Relaxed structures from a DFT study of interstitial H near the interface of amorphous HfO2 on amorphous InGaZnO4

They can include metastable forms and reference structures, such as a clean host or a free molecule. Learned potentials proposed many of the starting structures, and made any amorphous part.

A periodic cell (Ga20HHf40In20O160Zn20, charge -1), relaxed in r2SCAN:
261
Lattice="11 0 0 0 11 0 0 0 26.3517" pbc="T T T"
O 7.927 1.048 0.053
O 6.066 8.401 0.129
In 1.727 9.318 0.196
O 5.217 0.094 0.482
O 4.403 5.704 0.467
Ga 0.86 4.335 0.709
O 3.434 8.257 0.668
In 9.625 2.072 0.886
O 10.402 5.597 0.922
Zn 5.237 2.022 1.001
O 0.209 7.968 1.133
O 7.675 9.775 1.522
Zn 6.979 7.456 1.58
O 7.191 5.396 1.677
In 4.861 9.55 1.801
In 9.726 9.549 1.85
In 1.906 1.027 1.878
O 0.778 10.276 1.861
Zn 7.276 0.593 2.037
O 0.736 2.811 1.963
O 1.846 5.337 2.006
O 3.66 2.149 2.208
Ga 9 5.491 2.236
In 3.633 6.599 2.206
O 8.779 7.432 2.313
O 6.608 2.402 2.391
Ga 0.645 6.749 2.468
O 9.271 0.845 2.656
O 9.233 3.649 2.652
O 5.365 7.733 2.79
O 3.23 10.431 2.836
Zn 2.959 3.774 2.898
Zn 6.185 4.205 2.881
O 1.984 7.801 3.141
O 5.869 10.84 3.389
O 4.517 4.872 3.487
Ga 1.644 9.604 3.565
Zn 4.254 0.924 3.707
O 10.465 5.922 3.662
Zn 8.142 2.441 3.831
In 0.108 3.831 3.78
O 10.323 9.285 3.929
O 1.239 0.614 4.092
O 7.66 5.977 4.535
In 9.122 7.594 4.511
In 10.204 0.37 4.588
O 1.996 3.974 4.592
In 5.789 7.17 4.755
Ga 6.849 10.368 4.839
O 3.673 6.806 4.97
O 7.291 8.638 5.007
O 6.793 3.25 5.052
O 8.179 0.667 5.23
O 10.212 2.627 5.199
O 3.751 1.721 5.39
O 2.066 9.427 5.435
In 3.648 4.789 5.559
Ga 7.267 4.801 5.893
In 2.024 0.626 6.082
Zn 5.439 2.155 6.059
Ga 2.995 8.005 6.134
O 5.976 0.081 6.323
O 5.64 5.587 6.332
O 9.916 7.521 6.473
O 10.965 10.746 6.498
O 4.751 8.467 6.724
Zn 0.385 8.805 6.759
Ga 10.635 3.059 6.939
Ga 7.737 0.976 7.078
O 0.073 4.771 7.432
O 8.339 4.896 7.396
O 1.814 7.439 7.41
Ga 4.872 10.144 7.469
O 0.999 1.928 7.609
O 3.268 4.488 7.584
Ga 9.761 6.103 7.584
O 6.46 2.24 7.709
Zn 5.555 6.957 7.727
O 3.136 10.73 7.707
O 9.189 2.171 7.761
Zn 1.738 5.617 8.098
O 8.455 10.595 8.068
In 10.395 0.399 8.441
O 7.192 7.268 8.689
O 0.585 9.546 8.835
In 7.794 3.464 8.922
O 5.74 10.414 9.043
Zn 2.02 2.281 9.164
Ga 4.195 4.531 9.261
O 4.498 6.439 9.252
O 10.25 6.686 9.325
In 7.55 9.192 9.258
Ga 2.367 10.001 9.254
Zn 5.493 1.39 9.438
O 3.928 2.674 9.555
O 6.09 4.474 9.997
O 3.633 8.906 9.995
O 2.384 5.398 10.105
Ga 10.885 8.344 10.07
O 2.14 0.469 10.288
O 7.166 1.96 10.281
O 10.081 0.935 10.409
Ga 3.14 7.141 10.535
O 9.031 3.969 10.568
In 6.315 6.591 10.557
O 9.26 9.04 10.602
Ga 9.624 5.696 10.771
O 1.331 2.76 10.943
O 1.384 7.915 11.065
O 6.473 8.769 11.084
Ga 4.908 9.84 11.103
O 5.045 0.669 11.305
In 8.303 0.646 11.367
Zn 0.636 0.615 11.564
In 3.375 1.839 11.579
Ga 1.692 4.414 11.636
O 8.172 6.431 11.61
Zn 6.728 3.322 11.702
O 10.995 5.226 11.897
O 4.526 6.747 11.867
O 3.48 3.921 12.137
In 9.853 3.226 12.434
In 8.568 8.446 12.553
O 0.257 9.953 12.559
O 4.218 9.418 12.783
O 7.915 2.166 12.883
Ga 4.44 5.237 12.887
Ga 1.047 8.334 12.958
O 8.03 10.494 13.021
O 6.16 4.526 13.118
O 10.765 1.555 13.19
O 2.624 1.016 13.329
O 10.378 7.489 13.343
O 2.005 6.702 13.43
Zn 5.509 8.267 13.503
O 1.161 3.915 13.583
Zn 7.74 5.772 13.687
O 7.2 7.609 13.828
O 9.382 4.597 13.963
Zn 10.28 10.717 13.974
Hf 0.212 5.73 14.115
Zn 3.265 10.322 14.157
Hf 1.412 2.126 14.475
Hf 7.398 0.967 14.625
O 4.241 5.53 14.712
O 1.832 8.869 14.728
O 5.624 2.26 15.061
Hf 2.969 7.158 15.266
O 4.695 8.227 15.322
Hf 5.643 4.238 15.402
O 8.954 10.888 15.382
O 0.652 0.321 15.521
O 7.329 5.182 15.623
O 8.401 2.36 15.714
O 6.071 10.835 15.72
O 1.619 5.684 15.8
O 2.854 2.631 15.851
O 0.062 2.795 15.922
O 10.166 6.031 15.88
O 3.328 10.74 16.055
Hf 9.168 4.273 16.174
Hf 4.495 1.272 16.529
Hf 9.975 1.165 16.582
Hf 1.3 9.757 16.742
Hf 5.821 9.047 16.793
O 7.508 8.086 16.941
O 2.375 7.878 17.131
O 10.779 8.291 17.116
O 5.362 4.278 17.329
Hf 0.559 6.435 17.417
Hf 1.743 3.362 17.497
O 10.864 4.366 17.62
O 10.473 10.632 17.847
O 8.281 4.664 17.929
O 5.064 7.41 17.905
O 5.824 1.467 18.028
Hf 6.72 6.14 18.176
Hf 9.044 8.781 18.181
O 9.317 2.033 18.285
O 3.443 2.288 18.273
O 2.265 10.302 18.358
O 2.093 5.17 18.519
O 5.098 9.924 18.533
O 7.962 10.44 18.575
O 1 2.006 18.686
Hf 5.197 3.203 19.144
Hf 3.508 8.517 19.052
O 8.075 7.218 19.208
Hf 9.794 3.862 19.282
O 10.554 6.176 19.276
Hf 9.651 0.489 19.661
Hf 2.51 0.842 19.735
O 5.816 5.289 19.702
O 1.664 7.813 19.71
Hf 6.298 0.248 19.757
O 9.967 8.888 20.014
O 6.833 2.49 20.135
Hf 1.389 5.859 20.33
O 4.531 1.262 20.377
O 8.599 4.846 20.53
O 0.461 0.179 20.612
O 4.273 7.569 20.65
O 9.642 2.297 20.743
O 0.389 4.126 20.662
O 2.961 9.939 20.672
O 4.192 3.793 20.804
O 8.103 0.189 20.949
Hf 9.25 6.769 20.919
Hf 0.741 9.176 21.264
O 2.233 2.016 21.437
O 5.959 9.916 21.402
Hf 4.693 5.689 21.588
Hf 7.567 3.512 21.699
O 0.169 7.009 21.771
O 7.797 7.806 21.84
Hf 0.341 2.432 21.876
O 2.554 5.768 21.945
Hf 4.132 2.314 22.327
O 6.532 5.16 22.292
Hf 4.177 9.182 22.272
Hf 7.827 9.77 22.406
O 9.889 9.409 22.549
O 2.267 8.388 22.559
O 4.042 0.207 22.853
O 6.21 2.387 22.864
O 8.987 5.699 22.858
H 1.006 10.118 22.955
O 5.095 7.345 23.094
O 8.798 2.909 23.199
O 4.194 4.249 23.228
Hf 1.58 6.776 23.43
O 0.33 1.107 23.454
O 0.493 3.611 23.501
Hf 7.248 6.7 23.555
O 8.541 0.117 23.983
O 7.228 8.739 24.131
Hf 10.518 10.377 24.22
O 3.251 2.103 24.301
Hf 9.692 4.465 24.335
Hf 7.415 1.935 24.514
O 3.996 9.257 24.526
O 6.157 0.289 24.569
O 0.116 6.001 24.67
O 3.003 6.27 24.718
Hf 4.159 0.234 24.872
O 5.905 5.828 24.905
O 0.64 8.575 24.874
Hf 1.196 2.091 24.988
Hf 4.013 4.33 25.191
O 8.507 6.335 25.265
Hf 4.602 7.403 25.323
O 8.22 3.594 25.53
O 5.558 3.064 25.764
Hf 7.33 10.008 25.778
O 10.883 0.745 25.934
O 10.725 3.326 25.906
Hf 10.164 7.291 25.864
O 9.335 9.251 25.858
O 2.257 3.695 26.022
O 2.424 0.369 26.111
Zn 6.844 4.759 26.236

A periodic cell (Ga20HHf40In20O160Zn20, charge -1), relaxed in r2SCAN:
261
Lattice="11 0 0 0 11 0 0 0 26.3517" pbc="T T T"
O 7.877 1.038 0.069
O 6.079 8.388 0.084
In 1.762 9.425 0.265
O 4.358 5.746 0.433
O 5.227 0.094 0.479
Ga 0.88 4.363 0.684
O 3.463 8.332 0.695
In 9.566 2.115 0.882
Zn 5.207 2.034 1.004
O 10.425 5.615 0.984
O 0.286 7.99 0.968
Zn 7.012 7.525 1.577
O 7.607 9.772 1.562
O 7.203 5.446 1.661
In 4.882 9.591 1.84
In 9.713 9.586 1.831
O 0.774 10.332 1.892
In 1.929 1.102 1.974
O 0.785 2.885 2.005
O 1.874 5.378 1.975
Zn 7.263 0.611 2.052
In 3.623 6.657 2.195
O 3.716 2.202 2.294
Ga 8.995 5.511 2.279
O 8.829 7.469 2.293
O 6.63 2.443 2.359
Ga 0.62 6.77 2.368
O 9.265 0.857 2.64
O 9.229 3.666 2.674
Zn 6.153 4.234 2.793
O 5.383 7.757 2.778
Zn 2.953 3.842 2.887
O 3.235 10.454 2.876
O 1.936 7.828 3.106
O 5.872 10.885 3.425
O 4.538 4.934 3.473
Ga 1.628 9.618 3.575
O 10.484 5.964 3.658
Zn 4.261 0.952 3.763
Zn 8.117 2.476 3.832
In 0.118 3.88 3.796
O 10.327 9.322 3.918
O 1.244 0.65 4.122
O 7.699 5.981 4.511
In 9.155 7.619 4.51
In 10.206 0.406 4.585
O 2.014 4.021 4.602
In 5.807 7.169 4.729
Ga 6.865 10.376 4.855
O 3.682 6.846 4.953
O 7.305 8.643 4.997
O 6.8 3.243 5.093
O 8.19 0.679 5.239
O 10.23 2.654 5.207
O 3.75 1.732 5.446
O 2.056 9.434 5.445
In 3.667 4.825 5.551
Ga 7.289 4.814 5.878
In 2.025 0.634 6.106
Zn 5.439 2.172 6.097
Ga 3.009 8.025 6.14
O 5.997 0.087 6.345
O 5.665 5.617 6.31
O 9.928 7.536 6.481
O 10.965 10.76 6.504
O 4.762 8.48 6.734
Zn 0.399 8.817 6.765
Ga 10.647 3.071 6.947
Ga 7.749 0.987 7.085
O 0.087 4.783 7.444
O 8.35 4.907 7.394
O 1.835 7.449 7.421
Ga 4.887 10.151 7.483
O 1.005 1.937 7.626
O 3.302 4.507 7.58
Ga 9.772 6.114 7.589
O 6.47 2.24 7.738
Zn 5.573 6.97 7.723
O 3.147 10.727 7.717
O 9.201 2.181 7.768
Zn 1.76 5.621 8.091
O 8.464 10.608 8.085
In 10.407 0.407 8.447
O 7.212 7.271 8.689
O 0.598 9.548 8.845
In 7.81 3.472 8.926
O 5.75 10.41 9.064
Zn 2.034 2.284 9.175
Ga 4.215 4.534 9.262
O 4.524 6.444 9.257
O 10.262 6.689 9.333
In 7.568 9.193 9.264
Ga 2.381 9.997 9.261
Zn 5.516 1.394 9.452
O 3.943 2.677 9.559
O 6.108 4.474 10.007
O 3.645 8.903 10.007
O 2.413 5.393 10.111
Ga 10.902 8.344 10.078
O 2.16 0.468 10.294
O 7.192 1.962 10.294
O 10.105 0.933 10.418
Ga 3.162 7.137 10.538
O 9.046 3.967 10.576
In 6.338 6.591 10.555
O 9.277 9.04 10.611
Ga 9.643 5.693 10.777
O 1.346 2.761 10.951
O 1.399 7.897 11.073
O 6.493 8.763 11.092
Ga 4.93 9.84 11.101
O 5.069 0.67 11.316
In 8.326 0.639 11.371
Zn 0.659 0.592 11.568
In 3.396 1.835 11.58
Ga 1.713 4.414 11.643
O 8.191 6.428 11.617
Zn 6.767 3.318 11.712
O 0.012 5.222 11.904
O 4.548 6.739 11.876
O 3.497 3.911 12.153
In 9.887 3.216 12.434
In 8.585 8.434 12.558
O 0.277 9.927 12.558
O 4.242 9.409 12.782
O 7.947 2.154 12.894
Ga 4.47 5.223 12.886
Ga 1.061 8.306 12.964
O 8.054 10.483 13.025
O 6.191 4.516 13.132
O 10.785 1.533 13.187
O 2.641 0.99 13.317
O 2.016 6.67 13.441
O 10.391 7.471 13.37
Zn 5.523 8.246 13.493
O 1.167 3.896 13.58
Zn 7.769 5.767 13.707
O 7.217 7.598 13.838
O 9.393 4.581 13.972
Zn 10.301 10.699 13.967
Hf 0.222 5.704 14.131
Zn 3.289 10.304 14.157
Hf 1.435 2.103 14.461
Hf 7.433 0.946 14.626
O 4.266 5.505 14.714
O 1.857 8.84 14.728
O 5.662 2.237 15.051
Hf 2.989 7.117 15.268
O 4.709 8.203 15.321
Hf 5.672 4.214 15.392
O 8.988 10.865 15.383
O 0.687 0.3 15.509
O 8.434 2.332 15.725
O 7.348 5.173 15.659
O 6.103 10.807 15.718
O 2.889 2.612 15.824
O 1.643 5.632 15.819
O 0.089 2.781 15.908
O 10.192 5.989 15.909
O 3.36 10.723 16.053
Hf 9.189 4.241 16.197
Hf 4.529 1.254 16.516
Hf 10.017 1.14 16.583
Hf 1.306 9.713 16.716
Hf 5.844 9.019 16.781
O 7.51 8.007 16.91
O 2.398 7.83 17.127
O 10.806 8.235 17.101
O 5.377 4.25 17.32
Hf 0.593 6.389 17.445
Hf 1.768 3.337 17.462
O 10.876 4.302 17.652
O 10.491 10.572 17.801
O 5.083 7.379 17.902
O 5.848 1.446 18.027
O 8.299 4.581 17.956
Hf 6.742 6.08 18.14
Hf 9.04 8.721 18.12
O 3.468 2.268 18.249
O 9.319 1.93 18.305
O 2.266 10.231 18.34
O 2.108 5.125 18.536
O 5.098 9.89 18.523
O 7.947 10.355 18.53
O 1.025 1.932 18.59
Hf 3.541 8.468 19.018
Hf 5.209 3.196 19.148
O 8.106 7.16 19.192
Hf 9.824 3.725 19.309
O 10.57 6.116 19.291
Hf 6.292 0.219 19.744
Hf 9.674 0.355 19.651
Hf 2.546 0.816 19.669
O 5.84 5.265 19.685
O 1.661 7.747 19.674
O 9.993 8.942 19.931
O 6.831 2.49 20.159
O 4.548 1.247 20.357
Hf 1.369 5.735 20.362
O 8.641 4.736 20.548
O 0.555 0.146 20.569
O 2.976 9.897 20.625
O 9.721 2.138 20.748
O 0.416 3.997 20.697
O 4.256 7.57 20.659
O 4.163 3.817 20.782
O 8.072 0.159 20.886
Hf 9.241 6.656 20.903
Hf 0.809 9.105 21.044
O 2.265 1.99 21.352
O 5.966 9.909 21.448
Hf 4.647 5.71 21.598
Hf 7.495 3.529 21.735
O 0.136 6.989 21.707
Hf 0.383 2.182 21.89
O 7.923 7.826 21.855
O 2.521 5.894 21.963
Hf 4.109 2.323 22.315
O 6.51 5.211 22.268
Hf 4.163 9.22 22.285
O 10.044 9.703 22.43
Hf 7.911 9.785 22.39
O 2.062 8.63 22.629
O 4.013 0.222 22.846
O 6.143 2.409 22.883
O 8.969 5.639 22.88
O 5.102 7.394 23.093
O 8.702 2.849 23.207
O 4.151 4.302 23.203
O 0.637 0.787 23.462
O 0.39 3.36 23.507
Hf 1.409 6.883 23.46
Hf 7.243 6.719 23.558
O 8.525 0.094 24.036
O 7.324 8.742 24.124
O 3.248 2.133 24.236
Hf 9.704 4.355 24.325
Hf 10.451 10.316 24.349
O 0.053 8.248 24.388
O 4.024 9.299 24.516
O 6.117 0.29 24.56
Hf 7.338 1.945 24.555
O 0.139 5.797 24.745
O 2.918 6.405 24.688
Hf 4.128 0.279 24.891
O 5.86 5.826 24.873
Hf 1.217 2.03 25.043
H 1.436 9.873 24.983
Hf 4.014 4.362 25.173
O 8.429 6.281 25.288
Hf 4.561 7.432 25.314
O 8.233 3.556 25.581
O 5.536 3.054 25.736
Hf 10.101 7.231 25.821
Hf 7.286 10.017 25.793
O 10.794 0.779 25.913
O 10.736 3.317 25.951
O 2.26 3.723 25.976
O 9.322 9.288 25.983
Zn 6.911 4.853 26.194
O 2.511 0.702 26.261

A periodic cell (Ga20HHf40In20O160Zn20, charge -1), relaxed in r2SCAN:
261
Lattice="11 0 0 0 11 0 0 0 26.3517" pbc="T T T"
O 7.882 1.022 0.009
O 6.072 8.369 0.085
In 1.738 9.291 0.263
O 5.194 0.059 0.431
O 4.383 5.699 0.406
O 3.462 8.255 0.648
Ga 0.868 4.346 0.74
In 9.474 2.225 0.9
O 10.341 5.572 0.867
Zn 5.255 2.013 1.006
O 0.225 7.939 1.114
O 7.631 9.786 1.498
Zn 6.989 7.523 1.625
O 7.187 5.448 1.71
In 4.835 9.573 1.83
O 0.717 10.321 1.781
In 9.695 9.57 1.88
In 1.872 1.051 1.951
O 0.747 2.85 1.979
O 1.848 5.39 1.967
Zn 7.295 0.596 2.089
O 3.673 2.148 2.177
In 3.672 6.581 2.22
O 6.693 2.442 2.275
Ga 8.994 5.538 2.277
O 8.81 7.491 2.289
Ga 0.686 6.793 2.504
O 9.284 0.84 2.6
O 9.232 3.678 2.656
O 5.369 7.768 2.786
O 3.183 10.447 2.811
Zn 2.98 3.76 2.923
Zn 6.225 4.195 2.953
O 2.021 7.863 3.107
O 4.518 4.896 3.422
O 5.843 10.876 3.374
O 10.473 5.956 3.638
Ga 1.594 9.625 3.608
Zn 4.217 0.927 3.727
In 0.113 3.858 3.813
Zn 8.177 2.47 3.889
O 10.396 9.301 3.918
O 1.22 0.613 4.079
O 7.694 6.018 4.5
In 9.147 7.633 4.543
In 10.191 0.391 4.613
O 2.008 4.019 4.579
In 5.795 7.23 4.779
Ga 6.826 10.416 4.844
O 6.747 3.326 4.967
O 3.67 6.814 4.952
O 7.318 8.695 4.954
O 8.156 0.728 5.199
O 10.189 2.64 5.199
O 3.716 1.737 5.38
O 2.074 9.442 5.45
In 3.685 4.793 5.572
Ga 7.286 4.842 5.868
In 2.013 0.643 6.115
Zn 5.393 2.22 6.069
Ga 3.005 8.01 6.137
O 5.962 0.12 6.323
O 5.669 5.639 6.318
O 9.935 7.559 6.491
O 10.964 10.77 6.509
O 4.775 8.484 6.7
Zn 0.406 8.833 6.809
Ga 10.626 3.083 6.954
Ga 7.728 1.014 7.08
O 0.087 4.801 7.407
O 8.35 4.919 7.375
O 1.842 7.466 7.44
Ga 4.877 10.158 7.472
O 0.985 1.95 7.636
O 3.287 4.504 7.605
Ga 9.771 6.126 7.589
O 6.451 2.29 7.683
Zn 5.569 6.981 7.742
O 3.143 10.741 7.724
O 9.18 2.198 7.77
O 8.456 10.617 8.044
Zn 1.751 5.628 8.09
In 10.383 0.433 8.47
O 7.215 7.285 8.701
In 7.78 3.512 8.912
O 0.589 9.572 8.861
O 5.742 10.423 9.056
Zn 2.019 2.29 9.189
Ga 4.196 4.541 9.281
O 4.512 6.463 9.271
O 10.278 6.686 9.336
In 7.575 9.213 9.266
Ga 2.38 10.012 9.267
Zn 5.487 1.401 9.423
O 3.927 2.672 9.578
O 6.077 4.493 10.043
O 3.644 8.915 10.017
O 2.414 5.392 10.138
Ga 10.906 8.343 10.079
O 2.164 0.471 10.323
O 7.149 2.001 10.261
O 10.045 0.968 10.457
Ga 3.156 7.149 10.545
O 9.043 3.98 10.559
In 6.336 6.604 10.555
O 9.282 9.035 10.628
Ga 9.647 5.699 10.777
O 1.319 2.746 10.985
O 1.399 7.903 11.09
O 6.495 8.774 11.119
Ga 4.925 9.849 11.103
In 8.206 0.598 11.319
O 5.106 0.672 11.342
Zn 0.623 0.616 11.553
In 3.409 1.817 11.589
Ga 1.712 4.404 11.648
O 8.189 6.415 11.638
Zn 6.708 3.317 11.701
O 0.007 5.214 11.921
O 4.549 6.751 11.906
O 3.499 3.897 12.163
In 9.838 3.179 12.379
In 8.561 8.426 12.553
O 0.324 9.973 12.593
O 4.222 9.412 12.784
O 7.894 2.138 12.88
Ga 4.462 5.218 12.884
Ga 1.056 8.329 12.963
O 8.121 10.496 13.061
O 10.771 1.564 13.243
O 6.182 4.508 13.168
O 2.682 1.021 13.369
O 10.393 7.487 13.372
Zn 5.499 8.207 13.442
O 2.01 6.695 13.464
O 1.208 3.927 13.611
Zn 7.769 5.768 13.672
O 7.201 7.598 13.853
Zn 10.2 10.716 13.902
O 9.392 4.564 13.971
Hf 0.217 5.712 14.104
Zn 3.279 10.308 14.154
Hf 1.426 2.125 14.448
Hf 7.427 0.966 14.614
O 4.249 5.501 14.723
O 1.849 8.849 14.761
O 5.659 2.252 15.066
Hf 2.982 7.116 15.268
O 4.702 8.196 15.309
Hf 5.675 4.231 15.377
O 8.964 10.872 15.415
O 0.681 0.316 15.542
O 8.443 2.353 15.707
O 7.345 5.203 15.671
O 6.089 10.83 15.719
O 1.644 5.638 15.843
O 2.88 2.606 15.859
O 10.192 6.014 15.896
O 0.113 2.792 15.951
O 3.374 10.704 16.073
Hf 9.184 4.265 16.158
Hf 4.514 1.263 16.505
Hf 10.012 1.148 16.561
Hf 5.812 9.046 16.743
Hf 1.301 9.728 16.693
O 7.491 8.058 16.913
O 2.391 7.842 17.147
O 10.787 8.262 17.121
O 5.386 4.281 17.326
Hf 0.583 6.411 17.425
Hf 1.751 3.353 17.468
O 10.87 4.346 17.646
O 10.462 10.605 17.837
O 8.296 4.606 17.944
O 5.071 7.406 17.904
O 5.839 1.466 18.031
Hf 6.723 6.108 18.117
Hf 9.02 8.758 18.114
O 9.322 1.98 18.292
O 3.463 2.273 18.264
O 2.233 10.264 18.345
O 5.09 9.916 18.525
O 2.1 5.138 18.557
O 7.943 10.405 18.559
O 1.021 2.004 18.697
Hf 3.527 8.502 18.991
Hf 5.21 3.222 19.133
O 8.109 7.177 19.171
Hf 9.779 3.794 19.263
O 10.575 6.122 19.313
Hf 9.633 0.426 19.629
Hf 6.288 0.249 19.731
Hf 2.563 0.839 19.655
O 5.819 5.303 19.68
O 1.645 7.77 19.683
O 9.956 8.925 19.962
O 6.833 2.508 20.143
O 4.552 1.26 20.374
Hf 1.38 5.789 20.358
O 8.605 4.784 20.521
O 0.475 0.192 20.627
O 4.239 7.596 20.647
O 2.971 9.922 20.607
O 0.41 4.038 20.721
O 9.627 2.229 20.763
O 4.152 3.823 20.774
O 8.081 0.165 20.918
Hf 9.246 6.685 20.891
Hf 0.755 9.118 21.024
O 2.273 1.984 21.368
O 5.954 9.926 21.464
Hf 4.669 5.716 21.572
Hf 7.54 3.52 21.727
O 0.146 7.023 21.744
Hf 0.377 2.287 21.759
O 7.899 7.816 21.844
O 2.536 5.932 21.976
Hf 4.165 9.195 22.24
Hf 4.13 2.339 22.305
O 6.509 5.182 22.26
Hf 7.875 9.769 22.384
O 10.094 9.555 22.55
O 2.049 8.7 22.599
O 3.888 0.201 22.841
O 6.141 2.392 22.838
O 8.958 5.608 22.849
H 1.729 0.248 23.028
O 5.086 7.357 23.066
O 4.147 4.288 23.191
O 8.652 2.899 23.305
O 0.91 0.631 23.4
O 0.341 3.227 23.512
Hf 7.249 6.696 23.541
Hf 1.517 6.961 23.456
O 8.509 0.066 23.982
O 7.244 8.731 24.098
O 3.284 2.135 24.29
Hf 9.652 4.4 24.382
Hf 10.35 10.318 24.413
O 6.102 0.286 24.515
O 3.976 9.246 24.489
Hf 7.256 1.998 24.603
O 0.097 5.969 24.59
O 2.951 6.329 24.678
Hf 4.114 0.221 24.875
O 5.898 5.802 24.864
O 0.615 8.574 24.89
Hf 1.252 2.085 25.035
Hf 4.017 4.336 25.165
O 8.49 6.294 25.237
Hf 4.59 7.398 25.315
O 10.763 0.826 25.719
O 5.574 3.024 25.689
O 8.234 3.587 25.677
Hf 7.243 10.008 25.773
O 10.76 3.339 25.926
Hf 10.16 7.219 25.886
O 9.292 9.203 25.863
O 2.258 3.688 26.003
O 2.372 0.396 26.093
Zn 6.865 4.866 26.273
